Relaxed structures: amorphous Mg0.8Tb0.2O0.67N0.29 on 4H-SiC

The learned potential PET-MAD made the insulator by melting and quenching. DFT then relaxed each cell, the stacks only partly.

A periodic stack with two interfaces, and hydrogen caps where the channel is cut (C120H24Mg48N20O48Si120Tb12), relaxed in r2SCAN:
392
Lattice="9.2284 5.328 0 -9.2284 5.328 0 0 0 46.2232" pbc="T T T"
Si -1.518 2.646 0.02
Si 1.523 2.645 -0.004
Si -3.06 5.288 0.038
Si 6.158 5.317 0.006
Si 9.203 5.329 0.029
Si 1.543 7.974 0.051
C 0.001 1.766 0.649
C 3.069 1.774 0.609
C -4.62 4.417 0.594
C -1.509 4.433 0.607
C 1.542 4.418 0.609
C 4.615 4.426 0.607
C -3.078 7.079 0.587
C 0.01 7.08 0.624
C 3.068 7.061 0.608
C 6.157 7.096 0.616
C -1.548 9.744 0.624
C 1.52 9.751 0.624
Si 0.001 1.773 2.526
Si -4.615 4.436 2.495
Si -1.531 4.441 2.514
Si 1.54 4.438 2.509
Si 4.612 4.435 2.504
Si -6.151 7.103 2.498
Si -3.079 7.1 2.495
Si 0.001 7.099 2.511
Si 3.076 7.094 2.509
Si 6.153 7.102 2.507
Si -1.54 9.761 2.509
Si 1.536 9.765 2.513
C -1.538 0.888 3.142
C 1.538 0.888 3.142
C -6.152 3.552 3.142
C -3.076 3.552 3.142
C 0 3.552 3.142
C 3.076 3.552 3.142
C 6.152 3.552 3.142
C -4.614 6.216 3.142
C -1.538 6.216 3.142
C 1.538 6.216 3.142
C 4.614 6.216 3.142
C 0 8.88 3.142
Si -1.538 0.888 5.036
Si 1.538 0.888 5.036
Si -6.152 3.552 5.036
Si -3.076 3.552 5.036
Si 0 3.552 5.036
Si 3.076 3.552 5.036
Si 6.152 3.552 5.036
Si -4.614 6.216 5.036
Si -1.538 6.216 5.036
Si 1.538 6.216 5.036
Si 4.614 6.216 5.036
Si 0 8.88 5.036
C -3.076 1.776 5.666
C 0 1.776 5.666
C 3.076 1.776 5.666
C -7.69 4.44 5.666
C -4.614 4.44 5.666
C -1.538 4.44 5.666
C 1.538 4.44 5.666
C 4.614 4.44 5.666
C 7.69 4.44 5.666
C -3.076 7.104 5.666
C 0 7.104 5.666
C 3.076 7.104 5.666
Si -3.076 1.776 7.554
Si 0 1.776 7.554
Si 3.076 1.776 7.554
Si -7.69 4.44 7.554
Si -4.614 4.44 7.554
Si -1.538 4.44 7.554
Si 1.538 4.44 7.554
Si 4.614 4.44 7.554
Si 7.69 4.44 7.554
Si -3.076 7.104 7.554
Si 0 7.104 7.554
Si 3.076 7.104 7.554
C 0 0 8.178
C -4.614 2.664 8.178
C -1.538 2.664 8.178
C 1.538 2.664 8.178
C 4.614 2.664 8.178
C -6.152 5.328 8.178
C -3.076 5.328 8.178
C 0 5.328 8.178
C 3.076 5.328 8.178
C 6.152 5.328 8.178
C -1.538 7.992 8.178
C 1.538 7.992 8.178
Si 0 0 10.071
Si -4.614 2.664 10.071
Si -1.538 2.664 10.071
Si 1.538 2.664 10.071
Si 4.614 2.664 10.071
Si -6.152 5.328 10.071
Si -3.076 5.328 10.071
Si 0 5.328 10.071
Si 3.076 5.328 10.071
Si 6.152 5.328 10.071
Si -1.538 7.992 10.071
Si 1.538 7.992 10.071
C -3.076 1.776 10.702
C 0 1.776 10.702
C 3.076 1.776 10.702
C -7.69 4.44 10.702
C -4.614 4.44 10.702
C -1.538 4.44 10.702
C 1.538 4.44 10.702
C 4.614 4.44 10.702
C 7.69 4.44 10.702
C -3.076 7.104 10.702
C 0 7.104 10.702
C 3.076 7.104 10.702
H -3.076 1.776 11.772
H 0 1.776 11.772
H 3.076 1.776 11.772
H -7.69 4.44 11.772
H -4.614 4.44 11.772
H -1.538 4.44 11.772
H 1.538 4.44 11.772
H 4.614 4.44 11.772
H 7.69 4.44 11.772
H -3.076 7.104 11.772
H 0 7.104 11.772
H 3.076 7.104 11.772
H -3.076 1.776 15.632
H 0 1.776 15.632
H 3.076 1.776 15.632
H -7.69 4.44 15.632
H -4.614 4.44 15.632
H -1.538 4.44 15.632
H 1.538 4.44 15.632
H 4.614 4.44 15.632
H 7.69 4.44 15.632
H -3.076 7.104 15.632
H 0 7.104 15.632
H 3.076 7.104 15.632
C -3.076 1.776 16.702
C 0 1.776 16.702
C 3.076 1.776 16.702
C -7.69 4.44 16.702
C -4.614 4.44 16.702
C -1.538 4.44 16.702
C 1.538 4.44 16.702
C 4.614 4.44 16.702
C 7.69 4.44 16.702
C -3.076 7.104 16.702
C 0 7.104 16.702
C 3.076 7.104 16.702
Si 0 0 17.333
Si -4.614 2.664 17.333
Si -1.538 2.664 17.333
Si 1.538 2.664 17.333
Si 4.614 2.664 17.333
Si -6.152 5.328 17.333
Si -3.076 5.328 17.333
Si 0 5.328 17.333
Si 3.076 5.328 17.333
Si 6.152 5.328 17.333
Si -1.538 7.992 17.333
Si 1.538 7.992 17.333
C 0 0 19.227
C -4.614 2.664 19.227
C -1.538 2.664 19.227
C 1.538 2.664 19.227
C 4.614 2.664 19.227
C -6.152 5.328 19.227
C -3.076 5.328 19.227
C 0 5.328 19.227
C 3.076 5.328 19.227
C 6.152 5.328 19.227
C -1.538 7.992 19.227
C 1.538 7.992 19.227
Si -3.076 1.776 19.85
Si 0 1.776 19.85
Si 3.076 1.776 19.85
Si -7.69 4.44 19.85
Si -4.614 4.44 19.85
Si -1.538 4.44 19.85
Si 1.538 4.44 19.85
Si 4.614 4.44 19.85
Si 7.69 4.44 19.85
Si -3.076 7.104 19.85
Si 0 7.104 19.85
Si 3.076 7.104 19.85
C -3.076 1.776 21.738
C 0 1.776 21.738
C 3.076 1.776 21.738
C -7.69 4.44 21.738
C -4.614 4.44 21.738
C -1.538 4.44 21.738
C 1.538 4.44 21.738
C 4.614 4.44 21.738
C 7.69 4.44 21.738
C -3.076 7.104 21.738
C 0 7.104 21.738
C 3.076 7.104 21.738
Si -1.538 0.888 22.369
Si 1.538 0.888 22.369
Si -6.152 3.552 22.369
Si -3.076 3.552 22.369
Si 0 3.552 22.369
Si 3.076 3.552 22.369
Si 6.152 3.552 22.369
Si -4.614 6.216 22.369
Si -1.538 6.216 22.369
Si 1.538 6.216 22.369
Si 4.614 6.216 22.369
Si 0 8.88 22.369
C -1.538 0.888 24.262
C 1.538 0.888 24.262
C -6.152 3.552 24.262
C -3.076 3.552 24.262
C 0 3.552 24.262
C 3.076 3.552 24.262
C 6.152 3.552 24.262
C -4.614 6.216 24.262
C -1.538 6.216 24.262
C 1.538 6.216 24.262
C 4.614 6.216 24.262
C 0 8.88 24.262
Si -0.007 1.778 24.894
Si 3.073 1.779 24.885
Si -7.689 4.446 24.898
Si -4.611 4.442 24.888
Si -1.536 4.438 24.892
Si 1.538 4.44 24.902
Si 4.605 4.448 24.897
Si 7.683 4.439 24.9
Si -3.077 7.106 24.896
Si 0.003 7.113 24.904
Si 3.066 7.106 24.902
Si 6.156 7.095 24.891
C 3.069 1.795 26.742
C -0.036 1.792 26.784
C -4.602 4.441 26.772
C 7.666 4.44 26.803
C -7.696 4.476 26.793
C -1.533 4.456 26.81
C 1.521 4.457 26.794
C 4.581 4.468 26.78
C -3.082 7.119 26.823
C -0.002 7.137 26.836
C 3.043 7.125 26.812
C 6.147 7.091 26.77
Si -0.031 0.022 27.36
Si -1.58 2.667 27.411
Si 4.57 2.698 27.358
Si -3.078 5.328 27.386
Si -6.128 5.37 27.437
Si 0.011 5.355 27.398
Si 3.045 5.351 27.443
Si -1.548 8.017 27.44
Si 4.615 7.972 27.357
Si 1.528 2.654 27.453
Si 6.112 5.322 27.495
Si 1.538 8.058 27.461
O 4.592 2.72 29.018
O 9.14 5.351 29.036
O 4.67 7.938 28.977
N 1.512 2.601 29.114
O -1.649 2.73 29.102
O -3.007 5.316 29.097
O 2.983 5.329 29.1
N -6.034 5.398 29.111
O 0.009 5.427 29.104
O 1.442 8.21 29.143
N 6.057 5.265 29.188
O -1.566 8.006 29.164
Mg -4.638 4.304 29.811
Mg -7.675 4.794 29.877
Mg -3.182 7.102 29.935
Mg -0.089 1.83 30
Mg 1.532 4.336 29.966
Mg 3.105 1.8 30.078
Mg 4.437 4.413 30.05
Mg -1.451 4.469 30.066
Mg 7.682 4.574 30.104
Tb 5.893 7.013 30.563
Tb 0.136 7.186 30.556
O -1.379 0.997 31.345
O -0.007 3.739 31.292
O 1.419 0.858 31.447
O -4.496 7.119 31.437
O 2.829 3.752 31.567
N -4.304 3.617 31.689
O -0.594 8.988 31.813
N -1.656 6.146 31.945
O 5.026 5.163 31.955
Mg 1.408 2.642 32.234
O 1.385 6.383 32.329
Tb -3.734 5.528 32.634
Mg 3.104 5.458 32.598
Mg 3.215 8.486 32.614
Mg 4.337 3.131 32.849
Tb -0.159 0.278 32.856
Tb -0.178 4.892 33.073
Mg -1.414 7.829 33.193
Mg 5.479 5.771 33.738
O 3.924 7.043 33.825
N 0.52 2.78 34.059
N -6.502 4.388 34.195
O 7.32 5.903 34.453
N -4.152 7.092 34.483
N 3.606 4.461 34.552
O -2.539 4.055 34.875
Mg -1.246 2.439 35.02
O -0.711 8.22 35.043
Tb -4.745 3.358 35.19
Mg -6.071 6.138 35.195
Mg 1.173 8.965 35.249
Mg 2.884 6.217 35.343
Mg 1.706 3.752 35.413
Mg -3.087 5.792 35.607
Mg 7.956 4.729 35.961
Tb 4.709 3.319 36.079
O 1.134 5.668 36.157
O -4.896 5.204 36.646
O 2.535 2.534 36.795
N 0.731 10.112 36.831
Mg -0.422 6.847 36.877
N 3.476 7.559 36.861
O -0.945 2.172 36.963
O 6.306 4.787 37.138
Mg 0.913 1.433 37.332
O -2.15 5.985 37.252
Mg -6.427 4.153 37.599
Mg 4.926 6.3 37.815
Tb -2.031 3.813 38.031
Mg 2.017 6.428 37.975
Mg -3.993 6.077 38.175
O -4.329 7.916 38.389
Mg -1.437 0.961 38.502
Mg 3.138 3.348 38.734
O 3.465 5.288 38.689
Mg 0.381 9.451 38.768
Mg 6.35 3.722 38.86
N 0.315 7.284 38.86
N -3.096 1.978 39.195
O 0.461 1.21 39.275
O -3.536 4.772 39.472
N -6.77 4.205 39.635
O 7.742 4.721 39.707
O -0.73 4.034 39.772
Mg -0.696 5.995 40.106
Tb -5.004 2.921 40.22
Mg 0.611 2.747 40.499
O 2.406 3.43 40.531
Mg 1.264 8.027 40.738
Mg 3.29 5.206 40.784
Mg -6.715 5.957 40.777
Mg -2.178 3.211 40.872
Mg 6.375 5.881 40.85
Mg -0.195 0.239 41.169
Mg -3.564 5.599 41.234
O -1.777 6.103 41.712
N 2.623 6.926 41.739
O -1.481 1.651 41.77
N 4.993 4.868 41.776
O -3.792 3.709 41.934
O -5.145 6.396 41.915
O 0.313 9.209 41.913
O 1.171 1.496 41.973
Tb 2.842 2.814 43.01
Tb -6.122 3.6 43.258
Tb 6.201 3.599 43.282
Mg 4.56 6.036 43.526
Mg -0.1 1.702 43.624
Mg 1.655 6.225 43.619
Mg -1.431 6.111 43.663
Mg -3.028 3.322 43.766
Mg 0.065 9.013 43.8
Mg -4.569 6.098 43.876
N 4.601 2.664 44.419
O -2.979 5.199 44.53
O 3.038 5.202 44.504
N -6.239 5.332 44.473
O 0.123 5.376 44.511
N -1.452 7.932 44.457
N 4.545 7.856 44.458
O -1.47 2.676 44.597
O 1.395 2.665 44.571
O 6.092 5.301 44.575
O 9.134 5.38 44.616
O 1.557 7.966 44.567
Si -6.19 5.324 46.164
Si 0.038 5.314 46.187
Si 3.075 5.273 46.195
Si 4.595 7.947 46.173
Si -4.623 7.984 46.16
Si -1.525 7.964 46.163

A periodic stack with two interfaces, and hydrogen caps where the channel is cut (C120H24Mg48N20O48Si120Tb12), relaxed in r2SCAN:
392
Lattice="9.2284 5.328 0 -9.2284 5.328 0 0 0 46.3423" pbc="T T T"
Si 1.504 2.678 0.014
Si 4.582 2.68 0.016
Si 3.082 5.312 -0.001
Si -1.533 8.017 0.025
Si -1.561 2.721 0.058
Si 6.12 5.277 0.117
Si -3.12 5.371 0.06
C -0.027 1.799 0.614
C 3.054 1.773 0.594
C -4.64 4.438 0.603
C -7.704 4.452 0.601
C -1.556 4.492 0.616
C 1.52 4.45 0.608
C -3.094 7.141 0.627
C 0.009 7.133 0.596
C 3.089 7.102 0.582
C 6.152 7.098 0.62
C 4.58 4.423 0.685
C 7.688 4.44 0.67
Si -0.004 1.778 2.512
Si 3.071 1.774 2.506
Si -4.625 4.435 2.507
Si 1.532 4.444 2.5
Si 4.604 4.433 2.544
Si -1.536 4.452 2.511
Si -3.077 7.113 2.524
Si 0.006 7.11 2.487
Si 3.077 7.105 2.487
Si 6.15 7.103 2.521
Si -1.53 9.763 2.533
Si 1.535 9.766 2.49
C -1.538 0.888 3.142
C 1.538 0.888 3.142
C -6.152 3.552 3.142
C -3.076 3.552 3.142
C 0 3.552 3.142
C 3.076 3.552 3.142
C 6.152 3.552 3.142
C -4.614 6.216 3.142
C -1.538 6.216 3.142
C 1.538 6.216 3.142
C 4.614 6.216 3.142
C 0 8.88 3.142
Si -1.538 0.888 5.036
Si 1.538 0.888 5.036
Si -6.152 3.552 5.036
Si -3.076 3.552 5.036
Si 0 3.552 5.036
Si 3.076 3.552 5.036
Si 6.152 3.552 5.036
Si -4.614 6.216 5.036
Si -1.538 6.216 5.036
Si 1.538 6.216 5.036
Si 4.614 6.216 5.036
Si 0 8.88 5.036
C -3.076 1.776 5.666
C 0 1.776 5.666
C 3.076 1.776 5.666
C -7.69 4.44 5.666
C -4.614 4.44 5.666
C -1.538 4.44 5.666
C 1.538 4.44 5.666
C 4.614 4.44 5.666
C 7.69 4.44 5.666
C -3.076 7.104 5.666
C 0 7.104 5.666
C 3.076 7.104 5.666
Si -3.076 1.776 7.554
Si 0 1.776 7.554
Si 3.076 1.776 7.554
Si -7.69 4.44 7.554
Si -4.614 4.44 7.554
Si -1.538 4.44 7.554
Si 1.538 4.44 7.554
Si 4.614 4.44 7.554
Si 7.69 4.44 7.554
Si -3.076 7.104 7.554
Si 0 7.104 7.554
Si 3.076 7.104 7.554
C 0 0 8.178
C -4.614 2.664 8.178
C -1.538 2.664 8.178
C 1.538 2.664 8.178
C 4.614 2.664 8.178
C -6.152 5.328 8.178
C -3.076 5.328 8.178
C 0 5.328 8.178
C 3.076 5.328 8.178
C 6.152 5.328 8.178
C -1.538 7.992 8.178
C 1.538 7.992 8.178
Si 0 0 10.071
Si -4.614 2.664 10.071
Si -1.538 2.664 10.071
Si 1.538 2.664 10.071
Si 4.614 2.664 10.071
Si -6.152 5.328 10.071
Si -3.076 5.328 10.071
Si 0 5.328 10.071
Si 3.076 5.328 10.071
Si 6.152 5.328 10.071
Si -1.538 7.992 10.071
Si 1.538 7.992 10.071
C -3.076 1.776 10.702
C 0 1.776 10.702
C 3.076 1.776 10.702
C -7.69 4.44 10.702
C -4.614 4.44 10.702
C -1.538 4.44 10.702
C 1.538 4.44 10.702
C 4.614 4.44 10.702
C 7.69 4.44 10.702
C -3.076 7.104 10.702
C 0 7.104 10.702
C 3.076 7.104 10.702
H -3.076 1.776 11.772
H 0 1.776 11.772
H 3.076 1.776 11.772
H -7.69 4.44 11.772
H -4.614 4.44 11.772
H -1.538 4.44 11.772
H 1.538 4.44 11.772
H 4.614 4.44 11.772
H 7.69 4.44 11.772
H -3.076 7.104 11.772
H 0 7.104 11.772
H 3.076 7.104 11.772
H -3.076 1.776 15.632
H 0 1.776 15.632
H 3.076 1.776 15.632
H -7.69 4.44 15.632
H -4.614 4.44 15.632
H -1.538 4.44 15.632
H 1.538 4.44 15.632
H 4.614 4.44 15.632
H 7.69 4.44 15.632
H -3.076 7.104 15.632
H 0 7.104 15.632
H 3.076 7.104 15.632
C -3.076 1.776 16.702
C 0 1.776 16.702
C 3.076 1.776 16.702
C -7.69 4.44 16.702
C -4.614 4.44 16.702
C -1.538 4.44 16.702
C 1.538 4.44 16.702
C 4.614 4.44 16.702
C 7.69 4.44 16.702
C -3.076 7.104 16.702
C 0 7.104 16.702
C 3.076 7.104 16.702
Si 0 0 17.333
Si -4.614 2.664 17.333
Si -1.538 2.664 17.333
Si 1.538 2.664 17.333
Si 4.614 2.664 17.333
Si -6.152 5.328 17.333
Si -3.076 5.328 17.333
Si 0 5.328 17.333
Si 3.076 5.328 17.333
Si 6.152 5.328 17.333
Si -1.538 7.992 17.333
Si 1.538 7.992 17.333
C 0 0 19.227
C -4.614 2.664 19.227
C -1.538 2.664 19.227
C 1.538 2.664 19.227
C 4.614 2.664 19.227
C -6.152 5.328 19.227
C -3.076 5.328 19.227
C 0 5.328 19.227
C 3.076 5.328 19.227
C 6.152 5.328 19.227
C -1.538 7.992 19.227
C 1.538 7.992 19.227
Si -3.076 1.776 19.85
Si 0 1.776 19.85
Si 3.076 1.776 19.85
Si -7.69 4.44 19.85
Si -4.614 4.44 19.85
Si -1.538 4.44 19.85
Si 1.538 4.44 19.85
Si 4.614 4.44 19.85
Si 7.69 4.44 19.85
Si -3.076 7.104 19.85
Si 0 7.104 19.85
Si 3.076 7.104 19.85
C -3.076 1.776 21.738
C 0 1.776 21.738
C 3.076 1.776 21.738
C -7.69 4.44 21.738
C -4.614 4.44 21.738
C -1.538 4.44 21.738
C 1.538 4.44 21.738
C 4.614 4.44 21.738
C 7.69 4.44 21.738
C -3.076 7.104 21.738
C 0 7.104 21.738
C 3.076 7.104 21.738
Si -1.538 0.888 22.369
Si 1.538 0.888 22.369
Si -6.152 3.552 22.369
Si -3.076 3.552 22.369
Si 0 3.552 22.369
Si 3.076 3.552 22.369
Si 6.152 3.552 22.369
Si -4.614 6.216 22.369
Si -1.538 6.216 22.369
Si 1.538 6.216 22.369
Si 4.614 6.216 22.369
Si 0 8.88 22.369
C -1.538 0.888 24.262
C 1.538 0.888 24.262
C -6.152 3.552 24.262
C -3.076 3.552 24.262
C 0 3.552 24.262
C 3.076 3.552 24.262
C 6.152 3.552 24.262
C -4.614 6.216 24.262
C -1.538 6.216 24.262
C 1.538 6.216 24.262
C 4.614 6.216 24.262
C 0 8.88 24.262
Si 0.004 1.773 24.909
Si 3.078 1.78 24.896
Si -4.62 4.444 24.883
Si -1.543 4.436 24.879
Si 1.545 4.431 24.867
Si 4.623 4.435 24.893
Si -3.071 7.103 24.889
Si 0.003 7.097 24.889
Si 3.081 7.098 24.893
Si 6.152 7.102 24.893
Si -1.53 9.769 24.916
Si 1.532 9.761 24.922
C 1.562 4.409 26.736
C -3.072 1.773 26.809
C 0.014 1.77 26.822
C 3.085 1.785 26.79
C -1.551 4.414 26.759
C 4.643 4.425 26.782
C -4.628 4.453 26.772
C -3.051 7.095 26.751
C 0.019 7.061 26.763
C 3.108 7.072 26.786
C 1.534 9.736 26.847
C -1.508 9.772 26.832
Si 0.015 5.264 27.315
Si -4.615 2.689 27.375
Si -1.531 2.655 27.409
Si 1.555 2.665 27.42
Si -6.171 5.349 27.376
Si -3.07 5.34 27.384
Si 3.084 5.277 27.371
Si 6.171 5.314 27.396
Si -1.507 7.957 27.42
Si -9.2 5.331 27.529
Si 1.557 7.906 27.466
Si -4.561 7.971 27.451
O 0.055 5.042 28.931
O 3.105 5.113 29.019
O -3.156 5.303 29.008
O -1.555 2.644 29.086
O 1.551 2.712 29.122
O -4.603 2.795 29.065
O 6.19 5.373 29.113
O -6.226 5.455 29.065
N 1.653 7.683 29.149
N -1.431 7.949 29.106
N -4.495 7.968 29.14
O 0.084 0.186 29.187
Mg -4.599 6.146 30.033
Mg 3.18 3.402 30.064
Mg -0.072 3.51 30.098
Mg -2.947 3.762 30.116
Mg -1.488 0.922 30.235
Tb -0.035 6.766 30.154
Tb 4.415 6.26 30.261
Tb -2.866 8.792 30.32
Tb 2.781 9.02 30.29
Mg 1.512 1.153 30.351
O -1.344 4.589 31.307
O -2.983 1.928 31.386
O -4.521 4.51 31.42
O -5.894 7.028 31.459
O 4.13 4.503 31.694
O 7.599 4.818 31.772
N 0.229 2.044 31.86
O 3.278 7.316 32.068
O -7.469 4.556 32.154
Mg -1.444 3.028 32.445
O -0.025 7.289 32.392
Mg -4.208 2.97 32.536
Mg 0.13 0.176 32.724
Mg 4.421 2.788 32.727
Mg -5.758 5.463 32.659
Mg -1.303 5.805 32.815
Mg 1.62 8.124 33.043
Mg -1.405 8.582 33.025
N -2.947 7.287 33.201
Tb 2.822 5.462 33.341
Tb 6.489 5.867 33.533
Mg 1.113 2.822 33.759
N -2.806 2.752 34.019
O 3.121 3.313 34.144
O -0.087 4.574 34.126
N -0.904 10.005 34.445
O -5.523 5.132 34.602
O 4.566 5.597 34.561
N 1.886 7.282 34.913
Mg -4.068 3.864 35.292
Mg -1.322 3.36 35.367
N 1.088 1.899 35.538
Tb -2.882 6.701 35.478
Mg -6.168 6.91 35.459
Mg 0.029 8.506 35.59
Mg 0.455 5.819 35.67
Mg -6.674 3.97 35.844
Mg 4.297 3.999 35.779
Mg -0.242 0.531 36.025
Mg 3.731 6.774 36.003
O -2.584 4.657 36.172
N -1.025 7.153 36.708
N -4.57 7.54 36.744
N -5.113 3.168 36.975
O -1.286 2.201 37.078
N 0.903 9.657 37.149
O 3.999 5.275 37.194
Mg 0.663 2.788 37.33
O 0.84 4.705 37.259
Tb -2.98 3.24 38.075
Mg -0.69 8.677 38.084
Mg 2.423 5.25 38.317
Mg -0.316 5.892 38.335
Mg -3.028 7.117 38.346
Mg 2.512 8.307 38.377
Mg -7.589 5.572 38.525
Mg 3.671 2.612 38.559
Mg 5.313 5.143 38.711
O 1.762 2.117 38.951
O -2.117 5.262 39.005
N -2.375 9.006 39.19
N 1.394 6.783 39.338
O 5.765 6.924 39.563
O -4.549 6.765 39.842
N 3.625 4.32 39.901
O -6.842 4.387 39.851
Mg 5.435 3.309 40.84
Tb 7.968 5.088 40.789
Mg 2.248 2.938 40.852
Mg 2.305 5.663 40.87
Mg 1.537 8.225 40.896
Mg -5.852 5.604 40.988
Tb -2.971 5.553 41.023
Mg 4.869 6.362 41.254
O 0.042 9.005 41.822
N 6.191 4.958 42.035
O 3.014 7.146 41.963
O -0.295 1.533 42.106
O 1.789 4.373 42.219
O 2.858 1.689 42.295
O -4.665 4.612 42.274
O -3.147 7.256 42.388
O -1.83 4.593 42.498
Tb -0.04 3.628 43.211
Mg 3.28 8.671 43.549
Mg 1.43 0.907 43.614
Mg -4.752 6.305 43.584
Mg 2.983 3.516 43.714
Mg 6.083 3.535 43.674
Mg -3.189 3.863 43.746
Tb 7.372 6.261 43.673
Mg 1.791 6.196 43.758
Mg -1.672 6.269 43.784
Mg 0.04 8.859 43.786
N 0.013 5.413 44.536
N 1.661 8.023 44.525
O -4.457 2.715 44.64
O -6.183 5.341 44.614
N 9.121 5.359 44.603
O 1.49 2.635 44.672
O 4.533 2.682 44.66
O -1.659 2.853 44.714
O 3.113 5.177 44.708
O -3.22 5.5 44.743
O -1.584 8.035 44.672
O 6.051 5.09 44.854
Si 0.005 5.377 46.239
Si 1.563 8.012 46.221
Si -6.189 5.318 46.295
Si 9.2 5.334 46.304
Si 4.628 7.978 46.303
